Relaxed structures from a DFT study of these cases:
- H2 adsorbed on β-Si3N4(0001) with 6.0 OH and 6.0 NH per nm², carrying the product of Ru(dmbd)(CO)3 → Ru(dmbd)(CO)2* + CO
- the reaction Ru(dmbd)(CO)2* + H2 → Ru(dmbd)(CO)2(H2) (which leaves the surface) on β-Si3N4(0001) with 6.0 OH and 6.0 NH per nm², carrying the product of Ru(dmbd)(CO)3 → Ru(dmbd)(CO)2* + CO
- the reaction Ru(dmbd)(CO)2* + H2 → RuH(CO)2(dmbd·H)* on β-Si3N4(0001) with 6.0 OH and 6.0 NH per nm², carrying the product of Ru(dmbd)(CO)3 → Ru(dmbd)(CO)2* + CO
- the reaction Ru(dmbd)(CO)2* + H2 → Ru(dmbd)(CO)(H2)* + CO on β-Si3N4(0001) with 6.0 OH and 6.0 NH per nm², carrying the product of Ru(dmbd)(CO)3 → Ru(dmbd)(CO)2* + CO

They can include metastable forms and reference structures, such as a clean host or a free molecule. Learned potentials proposed many of the starting structures, and made any amorphous part.

A slab (C8H46N60O11RuSi45), relaxed in r2SCAN+rVV10 with the first 60 atoms held:
171
Lattice="13.1581 0 0 -6.5791 11.3953 0 0 0 27.5" pbc="T T F"
H 10.907 0.976 6
H 6.859 1.361 6
H 1.971 1.461 6
H 4.328 4.775 6
H 0.28 5.159 6
H 8.55 5.26 6
H -2.251 8.573 6
H 6.859 8.958 6
H 1.971 9.058 6
H 4.546 1.866 6.36
H -0.657 2.727 6.36
H 9.269 3.005 6.359
H -2.033 5.664 6.36
H 5.922 6.525 6.36
H 2.689 6.803 6.359
H 4.546 9.463 6.36
H -0.657 10.323 6.36
H -3.89 10.602 6.359
N 8.772 0 7.197
Si 10.487 0.212 7.197
Si 7.731 1.379 7.197
Si 1.52 2.207 7.197
N -0.203 2.392 7.197
N 4.609 2.426 7.197
N 8.752 2.779 7.197
N 2.193 3.798 7.197
Si 3.908 4.011 7.197
Si 1.152 5.177 7.197
Si 8.099 6.006 7.197
N -1.97 6.225 7.197
N 6.376 6.191 7.197
N 2.173 6.577 7.197
N -4.386 7.597 7.197
Si -2.672 7.809 7.197
Si 7.731 8.975 7.197
Si 1.52 9.804 7.197
N -0.203 9.989 7.197
N 4.609 10.023 7.197
N -4.406 10.375 7.197
N 4.386 0 8.649
N 10.985 1.02 8.649
N 1.97 1.372 8.649
N 6.783 1.406 8.649
Si 5.059 1.591 8.649
Si -1.152 2.42 8.649
Si 9.251 3.586 8.649
N -2.193 3.799 8.649
N 4.406 4.818 8.649
N 0.203 5.205 8.649
N 8.549 5.171 8.649
Si -1.52 5.389 8.649
Si 5.427 6.218 8.649
Si 2.672 7.384 8.649
N 4.386 7.597 8.649
N -2.173 8.617 8.649
N 1.97 8.969 8.649
N 6.782 9.003 8.649
Si 5.059 9.188 8.649
Si -1.152 10.017 8.649
Si -3.908 11.183 8.649
Si 10.493 0.197 10.095
Si 7.741 1.387 10.099
Si 1.505 2.208 10.097
N -0.22 2.398 10.098
N 4.617 2.411 10.102
N 8.765 2.79 10.1
N 2.19 3.796 10.12
Si 3.911 3.997 10.095
Si 1.16 5.189 10.098
Si 8.083 6.009 10.097
N -1.966 6.209 10.1
N 6.357 6.195 10.1
N 2.183 6.59 10.098
N -4.388 7.598 10.116
Si -2.667 7.798 10.099
Si 7.74 8.99 10.099
Si 1.504 9.806 10.097
N -0.222 9.993 10.102
N 4.614 10.005 10.099
N -4.389 10.389 10.103
N 2.195 11.394 10.112
N 11.002 0.994 11.543
N 4.392 4.809 11.538
N 0.216 5.224 11.549
N 8.525 5.176 11.546
N 1.945 8.973 11.545
N 6.8 9.034 11.55
N 1.943 1.374 11.552
N 6.806 1.416 11.552
Si 5.088 1.599 11.573
Si -1.165 2.406 11.559
Si 9.239 3.604 11.565
Si -1.505 5.386 11.562
Si 5.41 6.203 11.563
Si 2.663 7.404 11.562
N -2.17 8.598 11.551
Si 5.079 9.183 11.563
Si -1.16 10.005 11.572
Si -3.901 11.202 11.566
N 4.393 0.007 11.669
N 10.963 3.797 11.666
N 4.384 7.598 11.663
N 4.589 2.489 12.948
Si 10.472 0.218 13.005
Si 7.736 1.353 13.018
Si 1.544 2.229 13.004
N -0.163 2.422 12.967
N 8.75 2.739 12.977
Si 3.885 4.037 13.008
Si 1.144 5.166 13.017
Si 8.111 6.02 13.009
N -2.009 6.244 12.97
N 6.412 6.208 12.96
N 2.166 6.539 12.968
Si -2.692 7.818 13.012
Si 7.729 8.96 13.019
Si 1.537 9.813 13.013
N -0.162 10.003 12.97
N 4.575 10.039 12.973
N -4.4 10.345 12.985
N 8.767 7.601 13.123
N 2.202 11.389 13.115
N 2.184 3.804 13.154
H 9.525 2.641 13.633
H -0.465 3.147 13.618
H -2.486 5.626 13.628
H 2.938 6.445 13.63
H 4.092 9.421 13.625
H -3.624 10.229 13.64
H 6.083 6.88 13.651
H -0.505 10.632 13.694
H 4.397 1.892 13.751
H 1.883 0.378 14.108
H 11.841 1.44 14.174
H 8.458 4.251 14.246
H -0.568 5.753 14.249
H 6.007 9.55 14.223
O 10.936 1.103 14.298
O 2.018 1.333 14.308
O 6.808 1.265 14.35
O 4.266 4.956 14.302
O 0.165 5.119 14.326
O 8.648 5.2 14.315
H 1.873 8.05 14.267
O -2.311 8.663 14.347
O 6.749 8.93 14.322
O 2.081 8.995 14.318
H 5.209 5.139 14.395
H -1.398 8.941 14.473
H 6.431 2.069 14.72
H -0.55 1.39 16.148
C 4.576 2.555 16.149
C -2.142 11.3 16.098
H 0.231 2.992 16.154
O 5.534 3.213 16.186
O -1.302 10.51 16.197
Ru 3.212 1.304 16.331
H -5.725 10.949 16.441
C -0.003 2.109 16.754
C 1.519 0.093 17.109
C 1.217 1.471 17.35
H 1.458 4.228 17.509
H -0.676 2.434 17.553
H -4.634 10.873 17.892
C 2.188 2.254 18.024
C 2.01 3.716 18.296
C 3.389 1.531 18.415
H 2.978 4.204 18.408
H 4.201 2.137 18.806
H 3.292 0.58 18.93
H 1.461 3.859 19.234

A slab (C8H48N60O11RuSi45), relaxed in r2SCAN+rVV10 with the first 60 atoms held:
173
Lattice="13.1581 0 0 -6.5791 11.3953 0 0 0 27.5" pbc="T T F"
H 10.907 0.976 6
H 6.859 1.361 6
H 1.971 1.461 6
H 4.328 4.775 6
H 0.28 5.159 6
H 8.55 5.26 6
H -2.251 8.573 6
H 6.859 8.958 6
H 1.971 9.058 6
H 4.546 1.866 6.36
H -0.657 2.727 6.36
H 9.269 3.005 6.359
H -2.033 5.664 6.36
H 5.922 6.525 6.36
H 2.689 6.803 6.359
H 4.546 9.463 6.36
H -0.657 10.323 6.36
H -3.89 10.602 6.359
N 8.772 0 7.197
Si 10.487 0.212 7.197
Si 7.731 1.379 7.197
Si 1.52 2.207 7.197
N -0.203 2.392 7.197
N 4.609 2.426 7.197
N 8.752 2.779 7.197
N 2.193 3.798 7.197
Si 3.908 4.011 7.197
Si 1.152 5.177 7.197
Si 8.099 6.006 7.197
N -1.97 6.225 7.197
N 6.376 6.191 7.197
N 2.173 6.577 7.197
N -4.386 7.597 7.197
Si -2.672 7.809 7.197
Si 7.731 8.975 7.197
Si 1.52 9.804 7.197
N -0.203 9.989 7.197
N 4.609 10.023 7.197
N -4.406 10.375 7.197
N 4.386 0 8.649
N 10.985 1.02 8.649
N 1.97 1.372 8.649
N 6.783 1.406 8.649
Si 5.059 1.591 8.649
Si -1.152 2.42 8.649
Si 9.251 3.586 8.649
N -2.193 3.799 8.649
N 4.406 4.818 8.649
N 0.203 5.205 8.649
N 8.549 5.171 8.649
Si -1.52 5.389 8.649
Si 5.427 6.218 8.649
Si 2.672 7.384 8.649
N 4.386 7.597 8.649
N -2.173 8.617 8.649
N 1.97 8.969 8.649
N 6.782 9.003 8.649
Si 5.059 9.188 8.649
Si -1.152 10.017 8.649
Si -3.908 11.183 8.649
N 8.772 0 10.119
Si 10.492 0.197 10.097
Si 7.739 1.39 10.1
Si 1.506 2.21 10.097
N -0.22 2.399 10.097
N 4.615 2.407 10.102
N 8.765 2.791 10.098
N 2.194 3.799 10.118
Si 3.915 3.995 10.099
Si 1.162 5.189 10.097
Si 8.083 6.008 10.098
N -1.965 6.208 10.098
N 6.357 6.195 10.1
N 2.186 6.591 10.1
N -4.386 7.597 10.12
Si -2.665 7.797 10.099
Si 7.741 8.988 10.096
Si 1.504 9.806 10.099
N -0.222 9.993 10.102
N 4.613 10.004 10.1
N -4.393 10.389 10.1
N 11.001 0.992 11.547
N 1.939 1.376 11.548
N 0.221 5.228 11.548
N 8.521 5.174 11.548
N 6.799 9.023 11.546
N 6.802 1.428 11.554
Si 5.08 1.586 11.57
Si -1.166 2.407 11.556
Si 9.245 3.606 11.559
N 4.415 4.789 11.551
Si -1.5 5.385 11.559
Si 5.412 6.2 11.564
Si 2.663 7.405 11.565
N -2.162 8.59 11.553
N 1.941 8.975 11.552
Si 5.079 9.181 11.562
Si -1.165 10.003 11.569
Si -3.914 11.203 11.566
N 4.385 0 11.66
N -2.193 3.799 11.653
N 4.385 7.595 11.664
Si 10.476 0.221 13.014
Si 7.739 1.363 13.02
Si 1.53 2.221 13.011
N -0.174 2.429 12.965
N 4.567 2.44 12.974
N 8.768 2.736 12.965
Si 3.89 4.013 13.019
Si 1.152 5.16 13.015
Si 8.114 6.013 13.016
N -2.014 6.234 12.964
N 6.411 6.214 12.97
N 2.176 6.536 12.972
Si -2.686 7.812 13.017
Si 7.734 8.954 13.009
Si 1.534 9.82 13.019
N -0.169 10.019 12.976
N 4.572 10.037 12.972
N -4.403 10.329 12.968
N 8.781 0.001 13.139
N 2.19 3.801 13.138
N 8.772 7.593 13.147
H 9.537 2.648 13.629
H -0.469 3.158 13.616
H -2.475 5.613 13.629
H 2.946 6.441 13.633
H 6.104 6.927 13.631
H 4.09 9.418 13.625
H -3.646 10.27 13.649
H 4.147 1.814 13.662
H -0.49 10.71 13.657
H 11.856 1.436 14.182
H 6.009 9.544 14.217
H 1.843 0.464 14.314
O 10.954 1.09 14.311
O 6.803 1.321 14.346
O 2.032 1.414 14.328
H 6.047 1.922 14.332
H 8.447 4.236 14.252
O 4.341 4.886 14.323
O 0.171 5.115 14.319
H 5.261 5.189 14.254
O 8.636 5.185 14.323
H -0.553 5.758 14.256
H 1.869 8.043 14.257
O -2.231 8.652 14.335
O 6.74 8.909 14.307
H -1.324 8.991 14.279
O 2.068 8.991 14.321
O 4.392 0.1 15.462
H -4.762 9.256 16.105
C -2.924 11.019 16.219
H 5.785 11.02 16.268
H 0.161 1.451 16.386
H -4.268 8.684 16.517
H 1.635 2.238 16.944
H 5.633 9.392 16.951
C 5.765 10.446 17.194
C 0.763 1.672 17.266
Ru -4.065 10.179 17.445
H 4.882 10.767 17.756
H 0.17 2.317 17.922
C 1.169 0.448 18.026
C 6.991 10.638 18.037
C -2.683 9.202 18.318
H 3.042 1.279 18.689
H 7.009 8.602 18.723
C 2.381 0.429 18.817
C 7.495 9.564 18.842
O -1.855 8.656 18.892
H 2.347 0.063 19.838
H -5.305 9.76 19.845

A slab (C8H48N60O11RuSi45), relaxed in r2SCAN+rVV10 with the first 60 atoms held:
173
Lattice="13.1581 0 0 -6.5791 11.3953 0 0 0 27.5" pbc="T T F"
H 10.907 0.976 6
H 6.859 1.361 6
H 1.971 1.461 6
H 4.328 4.775 6
H 0.28 5.159 6
H 8.55 5.26 6
H -2.251 8.573 6
H 6.859 8.958 6
H 1.971 9.058 6
H 4.546 1.866 6.36
H -0.657 2.727 6.36
H 9.269 3.005 6.359
H -2.033 5.664 6.36
H 5.922 6.525 6.36
H 2.689 6.803 6.359
H 4.546 9.463 6.36
H -0.657 10.323 6.36
H -3.89 10.602 6.359
N 8.772 0 7.197
Si 10.487 0.212 7.197
Si 7.731 1.379 7.197
Si 1.52 2.207 7.197
N -0.203 2.392 7.197
N 4.609 2.426 7.197
N 8.752 2.779 7.197
N 2.193 3.798 7.197
Si 3.908 4.011 7.197
Si 1.152 5.177 7.197
Si 8.099 6.006 7.197
N -1.97 6.225 7.197
N 6.376 6.191 7.197
N 2.173 6.577 7.197
N -4.386 7.597 7.197
Si -2.672 7.809 7.197
Si 7.731 8.975 7.197
Si 1.52 9.804 7.197
N -0.203 9.989 7.197
N 4.609 10.023 7.197
N -4.406 10.375 7.197
N 4.386 0 8.649
N 10.985 1.02 8.649
N 1.97 1.372 8.649
N 6.783 1.406 8.649
Si 5.059 1.591 8.649
Si -1.152 2.42 8.649
Si 9.251 3.586 8.649
N -2.193 3.799 8.649
N 4.406 4.818 8.649
N 0.203 5.205 8.649
N 8.549 5.171 8.649
Si -1.52 5.389 8.649
Si 5.427 6.218 8.649
Si 2.672 7.384 8.649
N 4.386 7.597 8.649
N -2.173 8.617 8.649
N 1.97 8.969 8.649
N 6.782 9.003 8.649
Si 5.059 9.188 8.649
Si -1.152 10.017 8.649
Si -3.908 11.183 8.649
N 8.774 -0.001 10.117
Si 10.493 0.198 10.099
Si 7.741 1.389 10.097
Si 1.501 2.209 10.097
N -0.224 2.399 10.102
N 4.614 2.409 10.1
N 8.76 2.794 10.101
N 2.192 3.797 10.122
Si 3.913 3.996 10.096
Si 1.16 5.189 10.097
Si 8.088 6.01 10.098
N -1.966 6.208 10.099
N 6.36 6.193 10.102
N 2.188 6.587 10.099
N -4.385 7.6 10.113
Si -2.665 7.797 10.096
Si 7.74 8.989 10.097
Si 1.506 9.806 10.098
N -0.219 9.994 10.098
N 4.612 10.003 10.1
N -4.392 10.389 10.1
N 1.94 1.375 11.548
N 6.797 1.407 11.543
N 4.411 4.794 11.546
N 0.216 5.225 11.548
N -2.16 8.594 11.545
N 1.945 8.968 11.546
N 6.798 9.028 11.547
N 10.996 0.992 11.55
Si 5.083 1.588 11.563
Si -1.173 2.406 11.565
Si 9.232 3.605 11.572
N 8.536 5.188 11.55
Si -1.507 5.383 11.563
Si 5.421 6.198 11.57
Si 2.67 7.4 11.561
Si 5.077 9.185 11.565
Si -1.161 10.004 11.562
Si -3.912 11.202 11.562
N 4.386 0.002 11.667
N 10.958 3.799 11.666
N 4.391 7.593 11.669
N 8.718 2.73 12.949
Si 10.466 0.228 13.022
Si 7.729 1.348 13.011
Si 1.53 2.215 13.012
N -0.172 2.42 12.97
N 4.573 2.454 12.967
Si 3.883 4.023 13.009
Si 1.148 5.158 13.011
Si 8.125 6.018 13.019
N -2.008 6.246 12.971
N 6.42 6.198 12.98
N 2.178 6.529 12.965
Si -2.686 7.822 13.01
Si 7.731 8.958 13.011
Si 1.539 9.806 13.016
N -0.166 10.006 12.97
N 4.568 10.043 12.969
N -4.401 10.337 12.974
N -4.382 7.607 13.116
N 2.193 11.385 13.141
N 2.186 3.796 13.151
H 4.128 1.83 13.638
H -0.483 3.126 13.636
H -2.46 5.625 13.641
H 2.952 6.431 13.623
H 6.107 6.902 13.648
H 4.102 9.422 13.631
H -3.62 10.222 13.621
H -0.462 10.728 13.628
H 9.358 2.824 13.731
H 1.886 0.412 14.185
H -0.55 5.77 14.25
H 1.872 8.022 14.236
H -1.318 9.007 14.238
H 6.02 9.549 14.237
O 10.932 1.075 14.334
O 6.748 1.266 14.316
O 2.049 1.366 14.309
H 11.847 1.387 14.256
H 6.06 1.948 14.302
O 4.304 4.917 14.308
O 0.177 5.13 14.326
H 5.241 5.163 14.306
O 8.704 5.249 14.335
O -2.234 8.693 14.316
O 6.752 8.915 14.316
O 2.061 8.971 14.318
H 8.154 4.572 14.745
O 6.64 3.978 15.926
H 3.851 1.78 16.117
H 1.46 3.646 16.149
H 2.602 5.367 16.379
H 4.268 1.132 16.508
C 5.827 3.408 16.528
H 1.014 2.08 16.838
C 1.279 3.109 17.079
H 4.026 6.055 17.166
C 3.081 5.539 17.341
Ru 4.544 2.533 17.563
H 0.413 3.571 17.565
H 2.443 6.21 17.924
C 2.446 3.146 18.019
C 3.308 4.274 18.111
C 5.753 1.373 18.48
H 2.233 1.091 18.609
C 2.79 2 18.807
C 4.439 4.12 19.002
H 5.18 4.911 18.97
O 6.471 0.723 19.091
H 3.094 2.118 19.84
H 4.284 3.719 19.998

A slab (C8H46N60O11RuSi45), relaxed in r2SCAN+rVV10 with the first 60 atoms held:
171
Lattice="13.1581 0 0 -6.5791 11.3953 0 0 0 27.5" pbc="T T F"
H 10.907 0.976 6
H 6.859 1.361 6
H 1.971 1.461 6
H 4.328 4.775 6
H 0.28 5.159 6
H 8.55 5.26 6
H -2.251 8.573 6
H 6.859 8.958 6
H 1.971 9.058 6
H 4.546 1.866 6.36
H -0.657 2.727 6.36
H 9.269 3.005 6.359
H -2.033 5.664 6.36
H 5.922 6.525 6.36
H 2.689 6.803 6.359
H 4.546 9.463 6.36
H -0.657 10.323 6.36
H -3.89 10.602 6.359
N 8.772 0 7.197
Si 10.487 0.212 7.197
Si 7.731 1.379 7.197
Si 1.52 2.207 7.197
N -0.203 2.392 7.197
N 4.609 2.426 7.197
N 8.752 2.779 7.197
N 2.193 3.798 7.197
Si 3.908 4.011 7.197
Si 1.152 5.177 7.197
Si 8.099 6.006 7.197
N -1.97 6.225 7.197
N 6.376 6.191 7.197
N 2.173 6.577 7.197
N -4.386 7.597 7.197
Si -2.672 7.809 7.197
Si 7.731 8.975 7.197
Si 1.52 9.804 7.197
N -0.203 9.989 7.197
N 4.609 10.023 7.197
N -4.406 10.375 7.197
N 4.386 0 8.649
N 10.985 1.02 8.649
N 1.97 1.372 8.649
N 6.783 1.406 8.649
Si 5.059 1.591 8.649
Si -1.152 2.42 8.649
Si 9.251 3.586 8.649
N -2.193 3.799 8.649
N 4.406 4.818 8.649
N 0.203 5.205 8.649
N 8.549 5.171 8.649
Si -1.52 5.389 8.649
Si 5.427 6.218 8.649
Si 2.672 7.384 8.649
N 4.386 7.597 8.649
N -2.173 8.617 8.649
N 1.97 8.969 8.649
N 6.782 9.003 8.649
Si 5.059 9.188 8.649
Si -1.152 10.017 8.649
Si -3.908 11.183 8.649
Si 10.493 0.197 10.099
Si 7.741 1.389 10.096
Si 1.502 2.209 10.097
N -0.223 2.399 10.099
N 4.614 2.408 10.101
N 8.761 2.793 10.099
N 2.192 3.798 10.122
Si 3.913 3.995 10.097
Si 1.161 5.189 10.097
Si 8.086 6.011 10.098
N -1.965 6.209 10.098
N 6.358 6.192 10.103
N 2.189 6.588 10.099
N -4.385 7.6 10.113
Si -2.665 7.797 10.098
Si 7.741 8.989 10.097
Si 1.505 9.806 10.098
N -0.22 9.993 10.1
N 4.613 10.002 10.1
N -4.392 10.389 10.101
N 2.195 11.394 10.118
N 10.998 0.992 11.549
N 1.938 1.375 11.549
N 6.799 1.412 11.544
N 0.217 5.228 11.548
N 8.533 5.186 11.549
N -2.159 8.591 11.549
N 1.943 8.969 11.549
N 6.801 9.027 11.549
Si 5.082 1.585 11.564
Si -1.175 2.408 11.559
Si 9.235 3.607 11.566
N 4.412 4.79 11.55
Si -1.505 5.385 11.56
Si 5.419 6.195 11.57
Si 2.669 7.402 11.561
Si 5.08 9.183 11.565
Si -1.162 10.003 11.565
Si -3.913 11.202 11.565
N 4.386 0 11.661
N 10.958 3.801 11.657
N 4.391 7.592 11.669
N 8.734 2.73 12.944
Si 10.471 0.226 13.02
Si 7.738 1.352 13.008
Si 1.521 2.216 13.011
N -0.179 2.43 12.963
N 4.57 2.443 12.972
Si 3.883 4.012 13.011
Si 1.149 5.159 13.012
Si 8.123 6.017 13.018
N -2.009 6.24 12.97
N 6.417 6.194 12.981
N 2.181 6.53 12.967
Si -2.685 7.819 13.014
Si 7.736 8.958 13.014
Si 1.535 9.81 13.018
N -0.168 10.014 12.973
N 4.571 10.041 12.97
N -4.397 10.336 12.976
N 2.185 3.796 13.149
N -4.382 7.602 13.12
N 2.198 11.386 13.144
H 4.128 1.816 13.646
H -0.487 3.142 13.625
H -2.468 5.618 13.634
H 2.958 6.43 13.62
H 4.1 9.421 13.628
H -3.627 10.247 13.641
H -0.478 10.722 13.64
H 9.396 2.798 13.711
H 6.103 6.896 13.65
H 1.889 0.425 14.214
H 11.854 1.398 14.233
H -0.556 5.766 14.238
H 1.872 8.02 14.221
H 6.02 9.55 14.229
O 10.944 1.075 14.33
O 6.766 1.295 14.314
O 2.015 1.384 14.319
H 6.05 1.947 14.257
O 4.31 4.896 14.318
O 0.177 5.133 14.326
H 5.249 5.133 14.323
O 8.692 5.247 14.34
O -2.242 8.671 14.329
O 6.752 8.917 14.317
H -1.337 9.014 14.272
O 2.056 8.969 14.318
H 8.182 4.505 14.681
O 4.32 0.182 15.623
O 6.674 3.872 15.965
H 1.869 3.509 16.132
C 4.485 1.001 16.419
H 3.158 5.152 16.43
C 5.985 3.247 16.659
H 1.195 2.034 16.823
C 1.552 3.034 17.059
H 0.713 3.615 17.457
C 3.351 5.362 17.479
H 4.242 5.985 17.55
Ru 4.709 2.366 17.697
H 2.507 5.939 17.871
C 2.64 2.978 18.084
C 3.514 4.117 18.293
H 2.301 0.933 18.607
C 2.877 1.817 18.848
C 4.556 3.989 19.227
H 5.284 4.789 19.284
H 3.23 1.869 19.873
H 4.452 3.394 20.128

A slab (C8H48N60O11RuSi45), relaxed in r2SCAN+rVV10 with the first 60 atoms held:
173
Lattice="13.1581 0 0 -6.5791 11.3953 0 0 0 27.5" pbc="T T F"
H 10.907 0.976 6
H 6.859 1.361 6
H 1.971 1.461 6
H 4.328 4.775 6
H 0.28 5.159 6
H 8.55 5.26 6
H -2.251 8.573 6
H 6.859 8.958 6
H 1.971 9.058 6
H 4.546 1.866 6.36
H -0.657 2.727 6.36
H 9.268 3.005 6.359
H -2.033 5.664 6.36
H 5.922 6.525 6.36
H 2.69 6.803 6.359
H 4.546 9.463 6.36
H -0.657 10.323 6.36
H -3.89 10.602 6.359
N 8.772 0 7.197
Si 10.487 0.212 7.197
Si 7.731 1.378 7.197
Si 1.52 2.207 7.197
N -0.203 2.392 7.197
N 4.609 2.426 7.197
N 8.752 2.779 7.197
N 2.193 3.798 7.197
Si 3.908 4.011 7.197
Si 1.152 5.177 7.197
Si 8.099 6.006 7.197
N -1.97 6.225 7.197
N 6.376 6.19 7.197
N 2.173 6.577 7.197
N -4.386 7.597 7.197
Si -2.672 7.809 7.197
Si 7.731 8.975 7.197
Si 1.52 9.804 7.197
N -0.203 9.989 7.197
N 4.609 10.023 7.197
N -4.406 10.375 7.197
N 4.386 0 8.649
N 10.985 1.02 8.649
N 1.97 1.372 8.649
N 6.782 1.406 8.649
Si 5.059 1.591 8.649
Si -1.152 2.42 8.649
Si 9.251 3.586 8.649
N -2.193 3.798 8.649
N 4.406 4.818 8.649
N 0.203 5.205 8.649
N 8.549 5.171 8.649
Si -1.52 5.39 8.649
Si 5.427 6.218 8.649
Si 2.672 7.384 8.649
N 4.386 7.597 8.649
N -2.173 8.617 8.649
N 1.97 8.969 8.649
N 6.782 9.003 8.649
Si 5.059 9.188 8.649
Si -1.152 10.017 8.649
Si -3.908 11.183 8.649
N 8.774 -0.001 10.113
Si 10.492 0.197 10.095
Si 7.74 1.387 10.098
Si 1.505 2.207 10.099
N -0.219 2.395 10.099
N 4.616 2.41 10.103
N 8.766 2.79 10.1
N 2.19 3.796 10.121
Si 3.911 3.997 10.095
Si 1.161 5.188 10.096
Si 8.083 6.009 10.097
N -1.968 6.208 10.099
N 6.357 6.195 10.101
N 2.184 6.589 10.098
N -4.388 7.599 10.116
Si -2.668 7.798 10.098
Si 7.739 8.99 10.099
Si 1.504 9.806 10.097
N -0.222 9.993 10.102
N 4.614 10.005 10.1
N -4.39 10.39 10.104
N 10.999 0.993 11.545
N 4.391 4.809 11.538
N 0.215 5.223 11.545
N 8.527 5.176 11.545
N -2.17 8.598 11.549
N 1.946 8.974 11.545
N 1.946 1.375 11.557
N 6.805 1.418 11.551
Si 5.087 1.599 11.575
Si -1.163 2.402 11.561
Si 9.241 3.603 11.564
Si -1.505 5.383 11.559
Si 5.41 6.203 11.564
Si 2.662 7.404 11.562
N 6.799 9.034 11.551
Si 5.078 9.185 11.565
Si -1.161 10.004 11.572
Si -3.903 11.201 11.568
N 4.393 0.007 11.674
N 10.965 3.794 11.666
N 4.384 7.599 11.666
Si 10.468 0.221 13.008
Si 7.736 1.354 13.015
Si 1.548 2.225 13.014
N -0.16 2.413 12.968
N 4.592 2.492 12.955
N 8.749 2.739 12.972
Si 3.883 4.04 13.008
Si 1.141 5.165 13.011
Si 8.111 6.018 13.008
N -2.009 6.241 12.968
N 6.412 6.203 12.961
N 2.162 6.539 12.967
Si -2.694 7.814 13.008
Si 7.728 8.96 13.019
Si 1.536 9.811 13.013
N -0.163 9.999 12.97
N 4.576 10.043 12.976
N -4.4 10.343 12.986
N 8.765 7.599 13.121
N 2.198 11.389 13.117
N 2.183 3.805 13.154
H 9.518 2.648 13.637
H -0.47 3.135 13.618
H -2.489 5.624 13.624
H 2.931 6.446 13.63
H 4.095 9.424 13.629
H -3.617 10.216 13.632
H 4.353 1.893 13.744
H 6.083 6.874 13.654
H -0.502 10.631 13.693
H 1.926 0.405 14.163
H 11.824 1.43 14.223
H -0.579 5.75 14.231
H 6.012 9.552 14.23
O 10.913 1.106 14.306
O 2.054 1.363 14.33
H 8.446 4.257 14.269
O 4.259 4.961 14.303
O 0.155 5.118 14.315
O 8.65 5.204 14.318
H 1.87 8.049 14.268
O -2.311 8.656 14.343
O 6.752 8.928 14.325
O 2.079 8.994 14.319
O 6.811 1.28 14.351
H 5.202 5.139 14.406
H -1.397 8.943 14.452
H 6.348 2.079 14.619
H 0.206 2.785 15.818
H -0.13 1.036 15.896
O -1.312 10.566 16.037
C -2.138 11.373 16.057
C 4.661 2.678 16.216
O 5.6 3.357 16.255
H 1.506 4.274 16.311
Ru 3.316 1.417 16.464
C 0.093 1.928 16.478
H -0.773 2.126 17.118
H -5.475 10.972 17.141
C 1.28 1.702 17.371
C 1.735 4.201 17.372
C 1.691 0.364 17.601
H 2.583 4.856 17.573
H 4.055 1.252 17.812
C 2.057 2.799 17.831
H 0.878 4.603 17.928
H 2.194 0.074 18.513
C 2.681 2.788 19.209
H 3.643 3.303 19.22
H 2.823 1.788 19.612
H 2.015 3.334 19.89
